Relaxed crystal structures

CsAsF4 (P21), relaxed in PBE:
{"group": "P2_1", "cell": {"a": 6.813, "b": 4.945, "c": 8.848, "beta": 113.21}, "sites": [["Cs", "2a", 0.0916, 0, 0.2831], ["As", "2a", 0.468, 1.0057, 0.8064], ["F", "2a", 0.1622, -0.0062, 0.6685], ["F", "2a", 0.2232, 0.4783, 0.0907], ["F", "2a", 0.4632, 0.6429, 0.7919], ["F", "2a", 0.4941, 0.5651, 0.3796]]}

CsBeF3 (Pnma), relaxed in PBE:
{"group": "Pnma", "cell": {"a": 4.888, "b": 6.152, "c": 13.063}, "sites": [["Cs", "4c", 0.2603, 0.25, 0.0996], ["Be", "4c", 0.6947, 0.25, 0.6799], ["F", "4c", 0.8785, 0.25, 0.7819], ["F", "8d", 0.7433, 0.0414, 0.6185]]}

CsB2F7 (C2), relaxed in PBE:
{"group": "C2", "cell": {"a": 10.807, "b": 5.556, "c": 7.793, "beta": 120.09}, "sites": [["Cs", "2b", 0, 0.35, 0.5], ["B", "4c", 0.0923, 0.8916, 0.2108], ["F", "2a", 0, 0.0114, 0], ["F", "4c", 0.9952, 0.8242, 0.268], ["F", "4c", 0.165, 0.7042, 0.1878], ["F", "4c", 0.1796, 0.0785, 0.3242]]}

CsB2F7 (Imm2), relaxed in PBE:
{"group": "Imm2", "cell": {"a": 7.618, "b": 5.839, "c": 9.311}, "sites": [["Cs", "2a", 0, 0, 0.544], ["B", "4c", 0.1888, 0, 0.9327], ["F", "2a", 0, 0, 0.0038], ["F", "4c", 0.2993, 0, 0.0496], ["F", "8e", 0.1983, 0.1971, 0.8519]]}
